Relaxed structures: amorphous Hf60Zr28Si12 oxide

A learned potential made each cell by melting and quenching, and DFT then relaxed it at 0 K.

A cell of the glass, with its volume free (Hf20O66Si4Zr9), relaxed in r2SCAN+rVV10:
99
Lattice="10.724 0 0 0 10.724 0 0 0 10.724" pbc="T T T"
O 2.418 8.396 0.2
Si 9.746 1.884 0.313
O 4.912 6.891 0.313
O 5.443 2.524 0.449
O 6.126 10.331 0.479
O 10.257 7.182 0.58
Zr 10.16 9.122 0.644
O 1.32 5.281 0.669
Hf 2.932 6.505 0.791
O 8.339 2.715 0.874
O 2.885 2.92 0.926
O 9.575 0.466 1.192
O 0.043 3.094 1.159
O 8.236 6.009 1.384
Hf 10.189 5.249 1.668
Hf 6.222 6.064 1.769
Si 5.89 9.496 1.849
Hf 2.679 10.202 1.766
O 1.115 0.854 1.919
O 6.719 8.089 1.871
O 4.041 5.233 2.121
Hf 4.641 3.074 2.217
O 4.339 9.221 2.183
O 6.325 4.136 2.323
O 0.929 9.259 2.267
Hf 1.633 2.669 2.547
O 2.055 6.973 2.823
Hf 7.732 2.853 2.939
O 9.379 9.062 2.934
O 3.352 1.068 2.979
O 9.157 4.181 3.119
Hf 10.361 0.28 3.2
O 1.028 4.48 3.245
O 6.595 10.039 3.232
O 9.967 6.457 3.424
O 5.849 1.94 3.556
O 8.622 1.181 3.707
O 7.027 6.428 3.689
O 3.276 3.34 3.784
Hf 0.473 7.938 3.752
Hf 7.73 8.351 3.819
Zr 2.798 5.413 3.98
O 0.537 1.911 4.154
Hf 8.535 5.421 4.693
O 4.545 6.043 4.717
O 7.514 3.61 4.848
O 0.334 9.938 4.809
Hf 7.019 0.604 4.929
Zr 3.746 1.512 5.014
O 8.711 7.371 5.475
O 1.467 7.906 5.522
O 7.712 9.575 5.492
O 2.921 10.171 5.608
O 5.187 0.283 5.693
Zr 0.619 3.182 5.72
O 2.136 4.779 5.826
Si 1.472 9.498 5.925
Si 5.416 6.315 6.025
O 9.913 4.682 6.054
O 4.75 3.068 6.159
O 5.782 7.901 6.152
O 2.376 2.277 6.309
O 6.84 5.526 6.259
O 7.419 1.606 6.552
Hf 6.694 3.399 6.72
O 10.402 1.976 6.977
Hf 4.598 9.498 6.97
Zr 7.863 8.194 7.192
Zr 3.294 3.994 7.35
O 4.467 5.827 7.283
O 1.036 9.995 7.424
O 3.319 8.322 7.976
O 8.821 9.877 8.031
Zr 9.851 4.898 8.119
O 6.294 9.521 8.069
O 8.103 3.782 8.224
O 1.067 4.298 8.236
O 9.3 6.829 8.243
O 3.85 0.094 8.347
Hf 10.271 0.545 8.307
O 5.478 3.863 8.58
O 6.836 7.06 8.77
O 2.97 2.724 8.965
O 6.213 1.392 9.088
Zr 2.385 9.536 9.212
Hf 5.221 5.853 9.27
Hf 7.303 10.406 9.518
O 8.711 1.262 9.674
Hf 4.289 1.529 9.785
O 0.226 1.989 9.812
O 3.258 5.307 9.764
O 0.396 9.988 9.835
Zr 7.109 3.091 9.921
Hf 1.552 3.678 10.167
O 9.634 4.914 10.157
Hf 8.395 6.694 10.187
O 8.37 8.798 10.434
O 6.697 5.115 10.5
O 3.099 0.208 10.72

A cell of the glass, with its volume free (Hf20O68Si4Zr10), relaxed in r2SCAN+rVV10:
102
Lattice="10.7383 0 0 0 10.7383 0 0 0 10.7383" pbc="T T T"
O 6.114 3.491 0.084
O 3.002 8.013 0.094
O 7.417 8.52 0.149
O 1.475 10.622 0.058
O 0.37 8.245 0.195
Hf 5.01 5.181 0.305
Zr 1.379 6.495 0.573
Zr 5.187 8.499 0.603
Zr 2.206 3.381 0.767
O 7.464 5.87 0.79
Hf 7.775 10.564 0.915
O 5.697 10.735 0.912
Hf 7.843 3.8 0.954
Hf 10.671 1.023 1.151
O 8.604 1.826 1.283
Hf 2.052 9.321 1.445
O 4.017 3.859 1.684
O 4.848 6.632 1.745
O 10.151 6.173 1.838
O 1.687 5.024 1.971
Zr 8.502 7.351 2.012
O 9.115 9.403 2.069
O 3.925 9.242 2.188
O 0.929 2.694 2.321
O 6.449 8.636 2.351
O 1.65 7.597 2.457
O 1.287 0.045 2.578
O 6.55 2.961 2.706
O 9.01 4.007 2.819
O 7.348 0.304 2.956
O 4.065 1.234 2.958
Hf 5.336 10.541 2.972
O 9.92 1.087 3.196
Zr 0.168 4.636 3.184
Zr 4.611 3.105 3.418
Hf 8.224 2.226 3.542
O 7.357 6.495 3.499
Hf 5.42 7.357 3.544
Si 1.885 7.197 4.02
Hf 1.146 1.442 4.09
O 9.664 8.036 4.141
Hf 9.047 10.077 4.078
O 5.277 4.949 4.25
O 3.45 6.752 4.272
O 2.739 2.865 4.474
O 0.928 5.98 4.49
O 5.33 9.292 4.544
O 1.839 8.556 4.865
O 8.093 0.892 5.137
O 0.013 2.892 5.083
Zr 7.236 5.334 5.203
O 10.704 10.613 5.173
O 7.791 3.409 5.26
O 5.165 2.068 5.483
O 5.842 7.03 5.597
Si 9.294 7.815 5.734
O 8.121 8.995 5.747
O 2.185 0.778 5.798
Hf 4.228 5.744 5.887
O 8.723 6.344 6.069
Zr 1.365 9.713 6.322
Hf 3.385 2.267 6.409
Hf 6.966 1.882 6.472
Hf 5.993 9.077 6.486
O 3.104 4.273 6.638
O 5.852 4.646 6.72
O 10.562 8.214 6.738
O 4 9.127 6.984
Hf 10.557 2.587 7.062
O 6.765 0.048 7.343
O 8.705 2.019 7.61
O 3.568 6.502 7.619
O 10.35 4.401 7.829
O 6.482 7.905 7.937
O 0.114 0.686 7.98
O 1.73 2.801 7.991
O 3.701 1.051 8.102
O 6.027 2.571 8.24
Si 5.93 4.206 8.308
O 1.688 9.405 8.401
Hf 2.467 4.956 8.521
Hf 8.711 0.173 8.609
Zr 3.465 8.241 8.689
O 8.882 8.891 8.667
O 7.078 5.157 8.872
O 1.545 6.803 8.938
O 4.474 4.453 8.986
Hf 10.734 8.167 8.959
Hf 1.882 0.998 9.181
O 9.541 6.414 9.349
Si 10.019 4.824 9.357
Hf 7.453 7.106 9.38
Zr 5.141 1.023 9.677
O 4.594 9.733 9.658
O 7.196 0.654 9.815
O 5.328 6.974 9.964
O 0.759 4.758 10.11
O 9.089 3.838 10.176
O 9.548 0.053 10.462
O 3.398 1.931 10.475
O 0.78 2.214 10.503
O 2.981 5.215 10.559

A cell of the glass, with its volume free (Hf20O66Si4Zr9), relaxed in r2SCAN+rVV10:
99
Lattice="10.5072 0 0 0 10.5072 0 0 0 10.5072" pbc="T T T"
O 8.258 5.674 0.238
O 10.362 4.231 0.305
Hf 4.72 1.297 0.639
Zr 6.651 4.634 0.741
Hf 8.091 7.72 0.727
Hf 2.064 10.388 1.049
Zr 9.554 2.287 1.061
O 10.025 7.063 1.165
O 6.584 9.097 1.249
O 6.276 6.629 1.341
O 1.83 8.387 1.366
Si 2.437 5.569 1.547
Hf 4.81 7.952 1.519
O 4.217 9.987 1.562
O 0.434 0.791 1.757
O 6.275 1.763 1.82
O 2.838 4.041 1.753
Hf 9.809 5.198 1.964
O 8.264 3.77 2.076
O 3.254 1.53 2.208
O 3.532 6.566 2.261
O 0.187 3.378 2.572
O 1.204 5.95 2.625
O 8.908 9.093 2.553
O 6.09 4.511 2.747
Hf 7.279 10.308 2.664
O 8.667 1.301 2.839
O 8.166 6.454 3.16
Zr 1.99 2.89 3.264
O 2.029 10.005 3.266
Hf 2.145 7.847 3.423
Hf 10.375 0.031 3.586
Hf 7.095 2.753 3.571
Hf 3.916 0.194 3.752
Si 6.828 5.602 3.769
O 4.115 8.558 3.796
O 6.171 0.893 4.075
O 6.786 8.965 4.195
O 0.31 8.614 4.351
O 5.647 6.391 4.493
Zr 8.779 8.034 4.548
O 0.564 1.559 4.598
O 3.313 1.861 4.668
O 2.401 4.223 4.758
O 7.655 4.596 4.756
O 8.835 10.16 5.035
O 5.603 3.326 5.088
O 2.116 7.03 5.28
O 8.084 2.21 5.38
O 10.307 4.034 5.363
Hf 5.524 8.048 5.583
O 4.699 10.319 5.749
Hf 7.048 0.387 6.008
Zr 3.857 3.402 5.966
O 7.562 7.359 6
Zr 1.102 5.29 6.114
O 10.131 6.821 6.071
O 2.236 9.952 6.056
Zr 10.044 2.296 6.243
Hf 1.079 8.39 6.494
Hf 7.112 3.795 6.588
Si 3.471 0.152 6.838
O 2.958 5.136 7.062
O 6.517 9.257 7.081
O 3.23 1.764 7.228
O 6.3 1.827 7.247
O 4.7 7.393 7.411
O 9.962 8.957 7.474
O 0.598 1.089 7.554
O 5.27 4.08 7.565
O 8.624 2.975 7.746
O 8.364 0.466 7.77
O 0.606 3.817 7.817
O 7.907 5.348 7.787
Zr 8.551 7.372 7.871
O 1.847 7.501 8.197
O 3.813 9.911 8.192
Hf 3.438 6.367 8.643
Hf 1.786 2.291 8.772
Zr 5.478 8.957 8.828
O 10.091 6.369 8.85
Hf 9.396 4.465 9.019
Hf 9.927 10.496 9.006
Hf 7.288 1.625 9.075
Si 4.717 3.924 9.08
O 3.138 3.786 9.169
O 7.122 7.753 9.32
O 5.853 0.289 9.754
O 5.076 5.319 9.824
O 1.166 9.699 9.829
O 0.192 1.852 9.884
O 9.344 8.661 9.88
O 5.536 2.862 9.987
O 7.998 3.258 10.13
O 4.261 7.871 10.112
O 2.921 1.235 10.17
Hf 0.729 7.7 10.152
O 8.55 0.708 10.438
O 2.158 6.081 10.504

A cell of the glass, with its volume free (Hf20O66Si4Zr9), relaxed in r2SCAN+rVV10:
99
Lattice="10.737 0 0 0 10.737 0 0 0 10.737" pbc="T T T"
O 10.057 4.755 0.325
Zr 6.464 4.897 0.449
Zr 0.824 6.154 0.445
Hf 2.2 1.784 0.591
O 3.656 0.26 0.756
O 0.837 0.174 0.997
O 8.136 8.128 1.331
O 3.262 8.396 1.298
O 6.306 1.073 1.432
O 9.137 1.968 1.389
O 1.009 3.098 1.627
O 0.326 7.704 1.573
O 2.451 5.533 1.694
O 3.509 2.604 1.924
O 7.362 3.995 2.049
O 5.653 6.001 2.035
Hf 9.852 3.791 2.143
Hf 1.681 9.454 2.205
Hf 3.762 6.839 2.57
Zr 4.535 0.79 2.656
O 9.041 5.79 2.732
Hf 7.616 1.774 2.843
Hf 9.386 7.782 2.833
Zr 2.347 3.944 3.094
O 5.557 9.819 3.239
O 2.645 0.113 3.338
Hf 7.139 5.477 3.5
O 10.735 9.367 3.468
O 2.288 7.917 3.583
O 8.357 0.156 3.652
O 5.762 2.037 3.692
O 0.405 4.3 3.774
O 7.444 7.723 3.833
O 8.77 3.152 3.908
O 3.465 5.441 4.065
O 4.962 7.484 4.182
Si 6.116 8.663 4.213
O 0.371 1.612 4.301
O 3.266 2.718 4.474
Hf 9.926 0.065 4.822
O 9.998 7.328 4.811
O 6.044 4.433 4.953
Zr 1.118 8.121 5.22
Hf 2.154 1.223 5.331
Zr 10.204 3.35 5.432
O 8.007 5.612 5.415
Hf 5.061 2.729 5.515
O 1.135 10.178 5.671
O 4.189 0.69 5.769
Hf 3.836 6.658 5.781
O 6.35 9.14 5.75
O 1.784 6.267 5.958
O 6.565 1.508 6.116
O 3.167 8.505 6.15
O 9.343 1.509 6.158
O 1.247 2.986 6.233
O 9.279 9.393 6.294
Si 6.775 5.197 6.531
Hf 8.787 7.247 6.453
O 5.628 6.322 6.585
Hf 5.626 10.585 6.925
O 3.807 3.249 7.196
O 10.166 6.102 7.183
O 6.436 3.751 7.345
O 2.123 0.966 7.43
O 9.259 3.705 7.376
O 0.86 8.281 7.372
Zr 7.971 2.121 7.509
Hf 2.277 9.725 7.632
O 7.754 5.885 7.754
O 3.473 6.231 7.841
Si 9.025 9.803 7.876
O 7.647 10.693 7.891
Hf 1.332 6.431 7.977
Zr 1.821 2.83 8.201
O 4.289 9.806 8.228
O 8.509 8.329 8.415
O 5.753 1.335 8.62
O 10.244 10.522 8.623
O 0.827 4.538 8.663
Hf 4.947 3.164 8.861
Hf 9.387 5.219 8.92
Si 3.976 6.344 9.383
O 8.56 1.918 9.463
O 10.594 6.776 9.532
O 2.164 9.391 9.574
O 0.79 1.974 9.771
O 3.246 2.634 9.762
O 4.748 4.995 9.854
O 2.443 6.512 9.938
O 4.958 7.507 9.916
Hf 6.914 0.9 10.295
O 6.395 3.085 10.344
O 7.757 6.041 10.263
Zr 7.483 8.327 10.301
Hf 3.992 9.358 10.296
O 6.031 9.771 10.305
Hf 10.037 0.777 10.444
O 8.455 10.236 10.573

A cell of the glass, with its volume free (Hf20O68Si4Zr10), relaxed in r2SCAN+rVV10:
102
Lattice="10.771 0 0 0 10.771 0 0 0 10.771" pbc="T T T"
O 2.375 2.685 0.069
Hf 5.244 7.706 0.13
Hf 7.99 3.13 0.246
O 1.061 7.997 0.185
O 10.647 1.684 0.405
Hf 4.246 3.983 0.384
O 7.717 1.127 0.492
O 6.093 3.152 0.662
Hf 8.731 6.75 0.668
Zr 5.618 0.892 0.905
Si 1.107 2.53 1.062
Zr 1.8 6.011 1.282
O 0.735 4.074 1.377
Hf 8.935 10.521 1.493
O 10.478 6.175 1.626
O 9.527 8.435 1.6
Si 0.417 8.567 1.606
O 4.19 2.242 1.737
O 3.966 7.722 1.701
O 0.315 10.177 1.921
O 3.516 4.973 2.004
O 8.871 3.405 2.123
O 7.605 6.162 2.222
O 7.241 9.842 2.185
O 4.631 10.581 2.431
O 1.576 1.909 2.515
O 1.406 7.868 2.727
Zr 10.274 4.739 3.103
O 9.315 0.831 3.214
O 6.679 1.63 3.208
Hf 3.488 1.363 3.348
Zr 3.455 8.618 3.416
O 2.381 10.355 3.519
O 1.503 5.26 3.569
Zr 0.528 0.516 3.709
Si 7.128 5.795 3.736
O 5.59 5.366 3.834
Zr 6.244 10.432 3.804
Hf 8.272 2.497 3.942
Hf 3.664 4.984 3.974
O 8.112 4.581 4.304
O 5.255 8.691 4.392
O 10.446 3.023 4.459
O 10.114 6.268 4.54
O 3.727 3.08 4.563
O 3.199 6.862 4.606
O 7.439 7.026 4.791
O 4.733 0.72 4.889
O 1.731 1.313 5.317
Hf 1.207 6.672 5.276
O 10.674 10.152 5.278
O 7.305 9.926 5.437
O 8.249 1.64 5.834
O 2.078 8.802 5.776
Zr 0.81 2.945 6.212
O 1.477 4.895 6.197
Hf 6.381 8.232 6.224
Hf 4.521 2.052 6.335
Zr 8.913 6.415 6.251
Hf 9.031 10.459 6.366
O 6.047 3.368 6.669
O 10.692 7.184 6.837
O 8.468 8.425 6.922
O 4.487 8.66 6.882
Hf 1.37 10.593 6.917
O 10.587 1.297 7.11
O 2.834 2.958 7.113
O 9.347 4.598 7.119
Si 2.974 8.276 7.062
O 4.212 5.416 7.202
O 6.946 6.412 7.283
O 3.362 0.54 7.44
O 2.288 6.898 7.485
O 5.797 1.023 7.681
Hf 7.4 2.167 7.685
O 10.467 9.653 7.976
O 6.459 9.145 8.135
O 8.345 0.278 8.206
Hf 2.531 4.939 8.202
O 2.237 9.185 8.228
Zr 5.799 5.023 8.266
O 0.96 3.352 8.478
Hf 0.628 7.807 8.773
Zr 4.757 10.047 8.772
Hf 10.068 4.443 8.921
O 1.366 0.607 9.021
Hf 2.835 1.935 8.994
O 0.72 5.815 9.05
Hf 8.253 8.948 9.012
O 6.976 3.558 9.089
O 4.071 3.673 9.125
O 9.142 2.569 9.199
Hf 10.196 0.821 9.269
O 9.51 7.405 9.449
O 4.171 8.155 9.414
O 4.337 1.019 9.989
O 5.443 5.693 10.308
O 9.39 10.068 10.329
O 2.742 5.427 10.394
O 8.898 4.932 10.509
O 7.297 7.862 10.527
O 5.647 9.832 10.656

A cell of the glass, with its volume free (Hf20O66Si4Zr9), relaxed in r2SCAN+rVV10:
99
Lattice="10.6282 0 0 0 10.6282 0 0 0 10.6282" pbc="T T T"
Si 0.57 8.976 0.129
O 2.303 1.074 0.244
O 4.677 2.872 0.238
Hf 0.392 1.662 0.372
O 2.416 6.233 0.4
O 8.333 6.505 0.436
O 2.163 9.07 0.393
O 4.858 7.313 0.598
O 9.01 1.007 0.742
O 4.436 10.484 0.838
Hf 1.007 4.794 0.861
Hf 6.383 2.292 1.081
O 10.231 8.671 1.382
O 7.617 8.768 1.413
O 7.227 4.131 1.534
Hf 2.688 10.554 1.83
O 0.418 3.02 1.855
Zr 3.732 6.552 2.01
O 0.562 0.377 2.161
O 10.265 5.515 2.168
Hf 9.105 7.193 2.225
Zr 8.715 10.343 2.256
O 7.024 0.795 2.55
O 2.363 4.987 2.578
O 2.678 8.273 2.685
O 5.159 2.353 2.762
O 4.998 5.023 2.751
Si 6.666 4.901 2.869
O 2.55 1.696 3.015
O 7.234 6.442 2.982
Hf 3.561 3.402 3.364
O 4.064 10.212 3.457
Hf 0.499 1.942 3.753
O 0.11 7.223 3.823
O 4.821 7.607 3.762
O 8.593 8.458 3.878
Si 3.644 8.722 3.895
O 9.382 0.678 4.091
Zr 5.588 0.865 4.093
Hf 0.606 5.226 4.098
O 7.161 4.162 4.187
O 9.973 3.599 4.258
O 1.847 3.576 4.609
Zr 6.728 7.824 4.641
O 6.675 9.936 4.897
O 4.267 3.108 5.231
O 2.962 8.811 5.33
O 6.732 1.838 5.402
O 2.164 6.022 5.406
Zr 9.902 7.839 5.527
O 1.077 1.2 5.649
Hf 8.327 0.62 5.834
Zr 8.373 4.279 5.768
O 10.065 5.651 5.77
O 7.447 6.371 5.836
O 4.297 0.638 6.093
Hf 2.897 4.248 6.305
O 4.453 5.573 6.342
O 9.086 2.475 6.413
O 5.478 8.047 6.417
O 0.519 9.187 6.438
O 8.403 9.172 6.493
Hf 3.356 7.253 6.655
Zr 2.461 10.516 6.65
Hf 5.432 2.171 7.019
O 6.541 3.898 7.035
O 1.03 3.957 7.277
Hf 0.247 2.103 7.408
O 9.761 7.304 7.537
O 9.587 0.452 7.595
Zr 6.124 5.886 7.583
Hf 6.645 9.22 7.622
O 6.945 0.727 7.663
O 3.874 3.298 7.863
O 2.883 8.951 7.947
O 8.741 4.843 8.001
O 2.04 6.368 8.032
O 1.938 1.205 8.119
Hf 0.062 5.641 8.063
Hf 9.998 9.153 8.234
O 7.177 7.494 8.419
O 4.451 6.849 8.501
O 4.571 0.926 8.878
O 8.214 9.547 9.198
Hf 8.347 1.022 9.349
O 10.037 2.28 9.296
O 5.51 9.18 9.402
Hf 3.264 2.388 9.598
O 6.451 5.537 9.629
Zr 2.979 7.594 9.569
O 0.528 7.882 9.555
O 7.505 2.83 9.943
O 0.09 10.308 9.932
Hf 8.209 4.705 9.974
O 10.318 5.168 9.995
Si 5.192 10.619 10.069
O 1.646 3.39 10.212
Hf 6.756 7.629 10.443
O 6.61 0.636 10.48
